Relaxed structures: P6/mmm HfB2(11-20) on Pm-3m KZnF3(100)

5 cells of HfB2(11-20) on 6 of KZnF3(100), with [1-10-2] along [012]; the film is strained by +3.8% and −0.2% in the plane and −0.5% along its normal. The learned potential PET-MAD placed the film on the substrate, for up to three pairs of terminations. DFT then relaxed up to 6 Å on each side of the interface, with the rest of the substrate held and the rest of the film rigid, and the same atoms of each slab alone.

The interface (80 B, 90 F, 40 Hf, 30 K and 30 Zn atoms), relaxed in r2SCAN+rVV10:
270
Lattice="4.0344 8.0688 0 -8.0688 8.0688 0 0 0 44.8" pbc="T T F"
F -2.022 6.05 6.766
F 2.012 6.05 6.766
F -6.057 10.085 6.766
F -2.022 10.085 6.766
F 2.012 10.085 6.766
F -2.022 14.119 6.766
K -0.003 4.032 6.934
K -4.037 8.067 6.934
K -0.003 8.067 6.934
K 4.032 8.067 6.934
K -4.037 12.101 6.934
K -0.003 12.101 6.934
F -0.003 2.014 8.802
F -2.021 4.034 8.803
F 2.014 4.034 8.803
F -4.037 6.049 8.802
F -0.003 6.049 8.802
Zn -2.021 6.051 8.759
Zn 2.014 6.051 8.759
F -6.055 8.069 8.803
F -2.021 8.069 8.803
F 2.014 8.069 8.803
Zn -6.055 10.085 8.759
F -4.037 10.083 8.802
Zn -2.021 10.085 8.759
F -0.003 10.083 8.802
Zn 2.013 10.085 8.759
F -2.021 12.103 8.803
F -4.037 14.118 8.802
Zn -2.021 14.12 8.759
K -0.002 4.031 10.825
F -2.018 6.05 10.789
F 2.016 6.05 10.789
K -4.036 8.065 10.825
K -0.002 8.065 10.825
K 4.033 8.065 10.825
F -6.053 10.085 10.789
F -2.018 10.085 10.789
F 2.016 10.085 10.789
K -4.036 12.099 10.825
K -0.002 12.099 10.825
F -2.018 14.119 10.789
Zn -2.017 2.017 12.804
F 0 2.017 12.804
F -2.017 4.034 12.804
F 2.017 4.034 12.804
Zn -6.052 6.052 12.804
F -4.034 6.052 12.804
Zn -2.017 6.052 12.804
F 0 6.052 12.804
Zn 2.017 6.052 12.804
F -6.052 8.069 12.804
F -2.017 8.069 12.804
F 2.017 8.069 12.804
Zn -6.052 10.086 12.804
F -4.034 10.086 12.804
Zn -2.017 10.086 12.804
F 0 10.086 12.804
F -2.017 12.103 12.804
F -4.034 14.12 12.804
K 0 0 14.822
F -2.017 2.017 14.822
K -4.034 4.034 14.822
K 0 4.034 14.822
F -6.052 6.052 14.822
F -2.017 6.052 14.822
F 2.017 6.052 14.822
K -4.034 8.069 14.822
K 0 8.069 14.822
F -6.052 10.086 14.822
F -2.017 10.086 14.822
K -4.034 12.103 14.822
Zn -2.017 2.017 16.839
F 0 2.017 16.839
F -2.017 4.034 16.839
F 2.017 4.034 16.839
Zn -6.052 6.052 16.839
F -4.034 6.052 16.839
Zn -2.017 6.052 16.839
F 0 6.052 16.839
Zn 2.017 6.052 16.839
F -6.052 8.069 16.839
F -2.017 8.069 16.839
F 2.017 8.069 16.839
Zn -6.052 10.086 16.839
F -4.034 10.086 16.839
Zn -2.017 10.086 16.839
F 0 10.086 16.839
F -2.017 12.103 16.839
F -4.034 14.12 16.839
K 0 0 18.856
F -2.017 2.017 18.856
K -4.034 4.034 18.856
K 0 4.034 18.856
F -6.052 6.052 18.856
F -2.017 6.052 18.856
F 2.017 6.052 18.856
K -4.034 8.069 18.856
K 0 8.069 18.856
F -6.052 10.086 18.856
F -2.017 10.086 18.856
K -4.034 12.103 18.856
F 0.002 6.01 20.75
F 1.96 8.106 20.724
Zn 2.038 6.057 20.834
F -4.061 10.036 20.826
F -6.027 12.084 20.804
F -2.033 12.111 20.778
F -3.993 14.151 20.819
F -0.028 1.99 20.851
Zn -6.012 6.04 20.907
F -3.929 6.009 20.882
Zn -1.945 6.035 20.89
F -6.021 8.055 20.905
F -1.979 8.061 20.906
Zn -6.052 10.064 20.921
Zn -2.068 10.123 20.897
F -0.053 10.139 20.891
Zn 1.965 10.084 20.891
F -2.021 4.022 20.954
K 0.057 3.937 22.604
K 0.024 8.091 22.648
K -3.883 7.88 22.707
K 3.836 8.091 22.663
F 2.039 6.222 22.75
K -4.101 12.252 22.76
K -4.018 4.045 22.881
F -5.817 5.817 22.885
F -2.324 10.271 22.917
F 1.838 9.886 22.968
F -6.141 10.291 22.973
F -1.474 6.093 23.123
F -6.139 8 23.932
F -1.853 3.856 24.474
F -3.978 14.288 24.498
F -0.464 10.11 24.571
F 0.921 5.019 24.663
F -3.976 9.241 24.733
F -0.431 1.395 24.982
Zn -0.962 5.506 25.042
F -3.326 6.203 24.98
F 0.761 7.671 25.023
Zn -5.97 9.577 24.962
Zn -2.391 10.315 25.009
F -2.07 12.403 25.017
Zn -6.069 6.494 25.055
Zn 1.445 10.223 25.059
F -5.133 11.547 25.104
Zn 2.37 6.053 25.356
F -1.726 8.168 25.975
Hf -0.45 1.484 27.002
Hf -3.063 6.166 26.954
Hf 0.396 7.916 27.015
B -5.449 7.096 27.117
B -6.141 8.732 27.142
Hf -5.29 11.217 27.09
Hf -2.098 12.671 27.091
B -0.552 5.428 27.158
B -2.897 10.328 27.239
B 1.112 10.357 27.189
B -3.713 3.845 27.268
B 0.259 3.911 27.296
B 2.746 7.071 27.261
B -2.176 8.814 27.253
B -4.559 13.612 27.304
B -0.94 6.305 28.646
B 0.72 3.056 28.71
Hf -1.729 3.867 28.689
B -4.158 4.678 28.725
Hf 1.481 5.48 28.694
B -4.976 6.275 28.656
B -1.717 7.891 28.659
B 2.312 7.931 28.708
Hf -4.169 8.701 28.657
B -6.548 9.539 28.675
B 1.532 9.518 28.688
Hf -0.879 10.343 28.713
B -3.317 11.135 28.715
B -4.115 12.741 28.732
Hf -3.336 15.181 28.669
B -0.522 5.491 30.248
B -5.352 7.096 30.246
B -6.163 8.713 30.245
B -2.123 8.708 30.239
Hf -0.505 1.451 30.286
B -3.737 3.877 30.287
B 0.295 3.87 30.279
Hf -2.946 6.287 30.272
B 2.717 7.102 30.27
Hf 0.302 7.906 30.276
B -2.936 10.32 30.272
B 1.116 10.324 30.263
Hf -5.349 11.135 30.289
Hf -2.118 12.747 30.298
B -4.536 13.556 30.281
B 0.7 3.067 31.828
Hf -1.72 3.872 31.84
B -4.14 4.676 31.831
Hf 1.505 5.482 31.837
B -4.95 6.294 31.815
B -0.915 6.292 31.81
B -1.722 7.901 31.81
B 2.316 7.906 31.825
Hf -4.14 8.709 31.826
B -6.557 9.519 31.815
B 1.508 9.518 31.82
Hf -0.912 10.323 31.839
B -3.331 11.127 31.824
B -4.139 12.749 31.831
Hf -3.332 15.17 31.833
Hf -0.509 1.449 33.378
B -3.737 3.87 33.378
B 0.298 3.87 33.378
B -0.509 5.484 33.378
Hf -2.93 6.291 33.378
B -5.35 7.098 33.378
B 2.718 7.098 33.378
Hf 0.298 7.904 33.378
B -6.157 8.711 33.378
B -2.123 8.711 33.378
B -2.93 10.325 33.378
B 1.105 10.325 33.378
Hf -5.35 11.132 33.378
Hf -2.123 12.746 33.378
B -4.543 13.553 33.378
B 0.701 3.064 34.923
Hf -1.72 3.871 34.946
B -4.139 4.675 34.922
Hf 1.507 5.484 34.946
B -4.947 6.292 34.923
B -0.912 6.289 34.922
B -1.72 7.905 34.923
B 2.316 7.902 34.922
Hf -4.141 8.712 34.946
B -6.56 9.516 34.922
B 1.508 9.519 34.923
Hf -0.913 10.325 34.946
B -3.332 11.13 34.922
B -4.14 12.747 34.923
Hf -3.334 15.167 34.946
Hf -0.508 1.449 36.514
B -3.734 3.867 36.486
B 0.296 3.873 36.486
B -0.507 5.481 36.486
Hf -2.928 6.29 36.514
B -5.352 7.1 36.486
B 2.72 7.094 36.486
Hf 0.299 7.904 36.514
B -6.155 8.708 36.486
B -2.124 8.714 36.486
B -2.928 10.322 36.486
B 1.103 10.328 36.486
Hf -5.349 11.132 36.514
Hf -2.121 12.745 36.514
B -4.545 13.555 36.486
B 0.72 3.026 37.977
B -4.157 4.712 37.982
B -4.928 6.253 37.977
B -0.929 6.326 37.982
B -1.701 7.867 37.977
B 2.298 7.94 37.982
B 1.527 9.481 37.977
B -6.577 9.553 37.982
B -3.35 11.167 37.982
B -4.121 12.709 37.977
Hf -1.721 3.87 38.051
Hf 1.506 5.484 38.051
Hf -4.142 8.711 38.051
Hf -0.915 10.325 38.051
Hf -3.335 15.166 38.051

The strained slab of P6/mmm HfB2(11-20) alone (80 B and 40 Hf atoms), relaxed in r2SCAN+rVV10:
120
Lattice="4.0344 8.0688 0 -8.0688 8.0688 0 0 0 24" pbc="T T F"
Hf -0.507 1.45 6.524
Hf -2.928 6.292 6.524
Hf 0.301 7.906 6.524
Hf -5.348 11.134 6.524
Hf -2.121 12.747 6.524
B -3.708 3.824 6.623
B 0.275 3.917 6.622
B -0.48 5.437 6.623
B -5.373 7.145 6.622
B 2.747 7.052 6.623
B -6.129 8.665 6.623
B -2.146 8.759 6.622
B -2.901 10.279 6.623
B 1.082 10.372 6.622
B -4.566 13.6 6.622
B 0.709 3.052 8.085
Hf -1.717 3.871 8.078
B -4.143 4.69 8.085
Hf 1.511 5.485 8.078
B -4.939 6.28 8.086
B -0.915 6.304 8.085
B -1.711 7.893 8.085
B 2.312 7.917 8.085
Hf -4.137 8.712 8.078
B -6.563 9.531 8.085
B 1.516 9.507 8.086
Hf -0.91 10.326 8.078
B -3.336 11.145 8.085
B -4.132 12.735 8.086
Hf -3.331 15.167 8.078
Hf -0.506 1.45 9.68
B -3.738 3.872 9.663
B 0.304 3.87 9.663
B -0.51 5.486 9.663
Hf -2.927 6.292 9.68
B -5.344 7.098 9.663
B 2.717 7.099 9.663
Hf 0.3 7.905 9.68
B -6.158 8.713 9.663
B -2.117 8.712 9.663
B -2.931 10.327 9.663
B 1.111 10.325 9.663
Hf -5.348 11.133 9.68
Hf -2.12 12.747 9.68
B -4.537 13.553 9.663
B 0.704 3.065 11.22
Hf -1.717 3.871 11.235
B -4.137 4.678 11.22
Hf 1.511 5.485 11.235
B -4.945 6.292 11.22
B -0.91 6.292 11.22
B -1.717 7.906 11.22
B 2.318 7.905 11.22
Hf -4.137 8.713 11.235
B -6.558 9.519 11.22
B 1.51 9.52 11.22
Hf -0.91 10.326 11.235
B -3.33 11.133 11.22
B -4.138 12.747 11.22
Hf -3.33 15.168 11.235
Hf -0.506 1.45 12.776
B -3.734 3.871 12.776
B 0.301 3.871 12.776
B -0.506 5.485 12.776
Hf -2.927 6.292 12.776
B -5.348 7.099 12.776
B 2.721 7.099 12.776
Hf 0.301 7.906 12.776
B -6.155 8.713 12.776
B -2.12 8.713 12.776
B -2.927 10.326 12.776
B 1.107 10.326 12.776
Hf -5.348 11.133 12.776
Hf -2.12 12.747 12.776
B -4.541 13.554 12.776
B 0.703 3.065 14.32
Hf -1.717 3.872 14.343
B -4.136 4.676 14.32
Hf 1.51 5.486 14.343
B -4.945 6.293 14.32
B -0.909 6.29 14.32
B -1.717 7.907 14.32
B 2.318 7.904 14.32
Hf -4.138 8.713 14.343
B -6.557 9.518 14.32
B 1.51 9.52 14.32
Hf -0.911 10.327 14.343
B -3.33 11.131 14.32
B -4.138 12.748 14.32
Hf -3.331 15.168 14.343
Hf -0.505 1.45 15.912
B -3.732 3.868 15.883
B 0.299 3.874 15.883
B -0.504 5.482 15.883
Hf -2.926 6.291 15.912
B -5.349 7.101 15.883
B 2.723 7.096 15.883
Hf 0.302 7.905 15.912
B -6.152 8.709 15.883
B -2.122 8.715 15.883
B -2.925 10.323 15.883
B 1.106 10.329 15.883
Hf -5.346 11.133 15.912
Hf -2.119 12.746 15.912
B -4.542 13.556 15.883
B 0.723 3.027 17.374
Hf -1.719 3.871 17.448
B -4.154 4.713 17.379
Hf 1.509 5.485 17.448
B -4.926 6.255 17.374
B -0.926 6.327 17.379
B -1.698 7.868 17.374
B 2.301 7.941 17.379
Hf -4.139 8.713 17.448
B 1.529 9.482 17.374
B -6.575 9.555 17.379
Hf -0.912 10.326 17.448
B -3.347 11.168 17.379
B -4.119 12.71 17.374
Hf -3.332 15.168 17.448

The interface (80 B, 90 F, 40 Hf, 30 K and 30 Zn atoms), relaxed in r2SCAN+rVV10:
270
Lattice="4.0344 8.0688 0 -8.0688 8.0688 0 0 0 46.08" pbc="T T F"
F -0.006 2.02 6.947
F -2.027 4.033 6.945
F 2.008 4.033 6.945
F -4.041 6.055 6.947
F -0.006 6.055 6.947
F -6.061 8.067 6.945
F -2.027 8.067 6.945
F 2.008 8.067 6.945
F -4.041 10.089 6.947
F -0.007 10.089 6.947
F -2.027 12.102 6.945
F -4.041 14.123 6.947
Zn -2.025 6.052 7.013
Zn 2.01 6.052 7.013
Zn -6.059 10.087 7.013
Zn -2.025 10.087 7.013
Zn 2.01 10.087 7.013
Zn -2.025 14.121 7.013
K -0.005 4.034 8.932
K -4.039 8.068 8.932
K -0.005 8.068 8.932
K 4.029 8.068 8.932
K -4.039 12.103 8.932
K -0.005 12.103 8.932
F -2.021 6.051 9
F 2.013 6.051 9
F -6.055 10.085 9
F -2.021 10.085 9
F 2.013 10.085 9
F -2.021 14.12 9
F -0.004 2.017 11.01
F -2.022 4.036 11.011
F 2.012 4.036 11.011
F -4.038 6.051 11.01
Zn -2.021 6.053 11.014
F -0.004 6.051 11.01
Zn 2.013 6.053 11.014
F -6.056 8.071 11.011
F -2.022 8.071 11.011
F 2.013 8.071 11.011
Zn -6.055 10.088 11.014
F -4.038 10.085 11.01
Zn -2.021 10.088 11.014
F -0.004 10.085 11.01
Zn 2.013 10.088 11.014
F -2.022 12.105 11.011
F -4.038 14.12 11.01
Zn -2.021 14.122 11.014
K 0 0 13.025
F -2.017 2.017 13.025
K -4.034 4.034 13.025
K 0 4.034 13.025
F -6.052 6.052 13.025
F -2.017 6.052 13.025
F 2.017 6.052 13.025
K -4.034 8.069 13.025
K 0 8.069 13.025
F -6.052 10.086 13.025
F -2.017 10.086 13.025
K -4.034 12.103 13.025
Zn -2.017 2.017 15.042
F 0 2.017 15.042
F -2.017 4.034 15.042
F 2.017 4.034 15.042
Zn -6.052 6.052 15.042
F -4.034 6.052 15.042
Zn -2.017 6.052 15.042
F 0 6.052 15.042
Zn 2.017 6.052 15.042
F -6.052 8.069 15.042
F -2.017 8.069 15.042
F 2.017 8.069 15.042
Zn -6.052 10.086 15.042
F -4.034 10.086 15.042
Zn -2.017 10.086 15.042
F 0 10.086 15.042
F -2.017 12.103 15.042
F -4.034 14.12 15.042
K 0 0 17.059
F -2.017 2.017 17.059
K -4.034 4.034 17.059
K 0 4.034 17.059
F -6.052 6.052 17.059
F -2.017 6.052 17.059
F 2.017 6.052 17.059
K -4.034 8.069 17.059
K 0 8.069 17.059
F -6.052 10.086 17.059
F -2.017 10.086 17.059
K -4.034 12.103 17.059
Zn -2.017 2.017 19.076
F 0 2.017 19.076
F -2.017 4.034 19.076
F 2.017 4.034 19.076
Zn -6.052 6.052 19.076
F -4.034 6.052 19.076
Zn -2.017 6.052 19.076
F 0 6.052 19.076
Zn 2.017 6.052 19.076
F -6.052 8.069 19.076
F -2.017 8.069 19.076
F 2.017 8.069 19.076
Zn -6.052 10.086 19.076
F -4.034 10.086 19.076
Zn -2.017 10.086 19.076
F 0 10.086 19.076
F -2.017 12.103 19.076
F -4.034 14.12 19.076
K -4.034 4.034 21.099
K -0.019 4.017 21.093
F 1.978 5.959 21.098
F -6.063 6.065 21.128
F -1.985 6.175 21.089
K -8.067 8.068 21.112
K -4.066 8.059 21.095
K 0.036 8.078 21.095
F -2.043 9.963 21.09
F 2.03 10.07 21.127
F -6.009 10.178 21.096
K -4.011 12.12 21.095
F -2.019 4.1 23.021
F -2.01 12.036 23.027
Zn -2.001 2.012 23.125
F 0.111 2.031 23.142
Zn 1.948 6.024 23.102
F -3.955 6.083 23.115
Zn -1.978 6.095 23.081
F 2.031 8.003 23.091
F -6.063 8.133 23.089
Zn -2.048 10.04 23.084
Zn -5.975 10.11 23.098
F -0.072 10.055 23.116
F -4.139 14.105 23.147
Zn -2.027 14.125 23.127
F -0.017 6.003 23.163
F -4.01 10.128 23.157
F -2.011 8.067 23.511
F -6.045 12.1 23.457
K -4.024 4.036 24.903
F -1.96 2.049 24.999
K 4.029 8.068 25.029
F -2.06 14.089 25.001
K -0.077 3.89 25.357
K -3.932 12.239 25.363
K -3.951 7.384 25.681
K -0.055 8.735 25.681
F -2.224 5.251 26.048
F 0.894 6.304 25.995
F -4.865 9.817 26.003
F -1.772 10.874 26.05
Hf -2.4 4.822 28.094
Hf 0.977 6.431 28.054
Hf -4.954 9.688 28.058
Hf -1.584 11.297 28.095
B 0.779 2.441 28.267
B 0.033 3.974 28.325
B -4.831 5.664 28.281
B -5.617 7.223 28.272
B -1.619 7.338 28.335
Hf -8.041 8.058 28.302
B -2.361 8.779 28.335
B 1.638 8.893 28.269
B 0.851 10.453 28.28
B -4.014 12.143 28.327
B -4.76 13.676 28.268
B -1.159 6.419 29.732
Hf -3.63 7.24 29.736
Hf -0.35 8.878 29.734
B -2.821 9.698 29.733
Hf -6.025 12.093 29.75
Hf -1.196 2.411 29.756
B -4.399 4.817 29.762
B -0.366 4.849 29.756
B 2.866 6.451 29.779
B -6.036 8.064 29.774
B 2.057 8.053 29.773
B -6.846 9.667 29.778
B -3.614 11.268 29.757
B 0.419 11.3 29.761
Hf -2.785 13.706 29.757
B 0.836 2.418 31.34
B 0.028 4.031 31.34
Hf -2.39 4.831 31.343
B -4.806 5.636 31.337
Hf 0.838 6.443 31.344
B -5.621 7.253 31.341
B -1.58 7.256 31.319
B -2.399 8.861 31.319
B 1.641 8.865 31.34
Hf -4.817 9.674 31.344
B 0.826 10.482 31.337
Hf -1.589 11.286 31.343
B -4.007 12.087 31.341
B -4.816 13.7 31.341
Hf -8.041 8.059 31.369
Hf -1.185 2.414 32.913
B -4.41 4.829 32.892
B -0.374 4.835 32.892
B -1.184 6.447 32.886
B 2.85 6.441 32.895
Hf -3.605 7.249 32.904
B -6.019 8.06 32.894
B 2.039 8.058 32.894
Hf -0.374 8.868 32.904
B -6.829 9.676 32.895
B -2.796 9.671 32.886
B -3.605 11.283 32.893
B 0.431 11.288 32.892
Hf -6.024 12.093 32.909
Hf -2.795 13.704 32.913
B 0.834 2.411 34.449
B 0.027 4.024 34.449
Hf -2.393 4.831 34.449
B -4.814 5.638 34.449
Hf 0.834 6.445 34.449
B -5.621 7.252 34.449
B -1.586 7.252 34.449
Hf -8.041 8.059 34.449
B -2.393 8.866 34.449
B 1.641 8.866 34.449
Hf -4.814 9.672 34.449
B 0.834 10.479 34.449
Hf -1.586 11.286 34.449
B -4.007 12.093 34.449
B -4.814 13.707 34.449
Hf -1.184 2.411 36.017
B -4.411 4.832 35.994
B -0.375 4.829 35.993
B -1.183 6.446 35.994
B 2.852 6.443 35.993
Hf -3.604 7.252 36.017
B -6.023 8.057 35.993
B 2.044 8.059 35.994
Hf -0.377 8.866 36.017
B -6.831 9.673 35.994
B -2.796 9.671 35.993
B -3.604 11.287 35.994
B 0.432 11.284 35.993
Hf -6.025 12.094 36.017
Hf -2.797 13.707 36.017
B 0.833 2.413 37.557
B 0.03 4.021 37.556
Hf -2.392 4.831 37.585
B -4.815 5.641 37.557
Hf 0.836 6.444 37.585
B -5.618 7.249 37.556
B -1.588 7.254 37.557
Hf -8.04 8.058 37.585
B -2.391 8.862 37.556
B 1.64 8.868 37.557
Hf -4.812 9.672 37.585
B 0.836 10.476 37.556
Hf -1.585 11.286 37.585
B -4.008 12.096 37.557
B -4.812 13.704 37.556
B -4.392 4.794 39.048
B -1.164 6.408 39.048
B 2.063 8.021 39.048
B -6.812 9.635 39.048
B -3.585 11.249 39.048
Hf -1.185 2.411 39.122
B -0.393 4.866 39.052
B 2.835 6.48 39.052
Hf -3.605 7.252 39.122
B -6.041 8.094 39.052
Hf -0.378 8.866 39.122
B -2.813 9.708 39.052
B 0.414 11.321 39.052
Hf -6.026 12.093 39.122
Hf -2.799 13.707 39.122
